Relaxed structures: Fm-3m Ag(100) on Pm-3m KHgF3(100)

5 cells of Ag(100) on 2 of KHgF3(100), with [031] along [011]; the film is strained by −1.2% and −1.2% in the plane and +1.6% along its normal. The learned potential PET-MAD placed the film on the substrate, for up to three pairs of terminations. DFT then relaxed up to 6 Å on each side of the interface, with the rest of the substrate held and the rest of the film rigid, and the same atoms of each slab alone.

The strained slab of Fm-3m Ag(100) alone (Ag30), relaxed in r2SCAN+rVV10:
30
Lattice="4.5102 4.5102 0 -4.5102 4.5102 0 0 0 24" pbc="T T F"
Ag -0.057 2.065 6.836
Ag -2.763 2.967 6.836
Ag 3.551 3.869 6.836
Ag 0.845 4.771 6.836
Ag -1.861 5.673 6.836
Ag 1.747 2.966 8.88
Ag -0.959 3.868 8.88
Ag -3.665 4.771 8.88
Ag 2.649 5.673 8.88
Ag -0.057 6.575 8.88
Ag -0.056 2.064 10.963
Ag -2.762 2.966 10.963
Ag 3.552 3.868 10.963
Ag 0.846 4.77 10.963
Ag -1.86 5.672 10.963
Ag 1.749 2.967 13.038
Ag -0.957 3.869 13.038
Ag -3.663 4.771 13.038
Ag 2.652 5.673 13.038
Ag -0.055 6.575 13.038
Ag -0.057 2.063 15.12
Ag -2.763 2.965 15.12
Ag 3.551 3.868 15.12
Ag 0.845 4.769 15.12
Ag -1.861 5.672 15.12
Ag 1.747 2.967 17.164
Ag -0.959 3.869 17.164
Ag -3.666 4.771 17.164
Ag 2.649 5.673 17.164
Ag -0.057 6.575 17.164

The interface (Ag30F30Hg10K10), relaxed in r2SCAN+rVV10:
80
Lattice="4.5102 4.5102 0 -4.5102 4.5102 0 0 0 46.08" pbc="T T F"
Hg 2.244 2.246 6.675
Hg 2.244 6.756 6.675
F -0.011 2.241 6.806
F -2.27 4.5 6.782
F 2.241 4.5 6.782
F -0.011 6.752 6.806
K -0.006 4.496 8.828
K -0.006 9.007 8.828
F -2.257 6.761 8.954
F 2.253 6.761 8.954
Hg -2.255 2.255 11.198
F 0 2.255 11.198
Hg 2.255 2.255 11.198
F -2.255 4.51 11.198
F 2.255 4.51 11.198
F 0 6.765 11.198
K 0 0 13.453
F -2.255 2.255 13.453
F 2.255 2.255 13.453
K 0 4.51 13.453
Hg -2.255 2.255 15.708
F 0 2.255 15.708
Hg 2.255 2.255 15.708
F -2.255 4.51 15.708
F 2.255 4.51 15.708
F 0 6.765 15.708
K 0 0 17.963
F -2.255 2.255 17.963
F 2.255 2.255 17.963
K 0 4.51 17.963
Hg -2.255 2.255 20.218
F 0 2.255 20.218
Hg 2.255 2.255 20.218
F -2.255 4.51 20.218
F 2.255 4.51 20.218
F 0 6.765 20.218
K 0.002 4.601 22.068
K -0.006 8.926 22.09
F -1.643 6.746 22.467
F 1.623 6.764 22.459
F 0.028 2.253 24.081
F 2.292 4.496 24.525
F -2.247 4.51 24.563
Hg 2.183 6.759 24.609
Hg -2.15 6.758 24.659
F 0.02 6.762 25.528
K 0.015 0.287 26.032
K 0.03 4.209 26.019
F -1.561 2.244 26.769
F 1.634 2.283 26.898
Ag -1.274 2.197 29.041
Ag -3.042 5.769 29.038
Ag 2.337 3.978 29.06
Ag 0.523 7.582 29.093
Ag -0.347 4.91 29.189
Ag -0.355 0.394 31.079
Ag 0.534 3.065 31.118
Ag -2.178 3.989 31.118
Ag 1.472 5.789 31.131
Ag -1.276 6.712 31.144
Ag -1.262 2.187 33.204
Ag 2.349 3.991 33.204
Ag -0.357 4.893 33.201
Ag -3.069 5.789 33.205
Ag 0.541 7.6 33.2
Ag -0.36 0.382 35.272
Ag 0.542 3.088 35.272
Ag -2.164 3.99 35.272
Ag 1.444 5.794 35.272
Ag -1.262 6.696 35.272
Ag -1.264 2.184 37.355
Ag 2.344 3.989 37.355
Ag -0.362 4.891 37.355
Ag -3.068 5.793 37.355
Ag 0.54 7.597 37.355
Ag -0.362 0.382 39.398
Ag 0.54 3.088 39.398
Ag -2.167 3.99 39.398
Ag 1.442 5.794 39.398
Ag -1.264 6.696 39.398
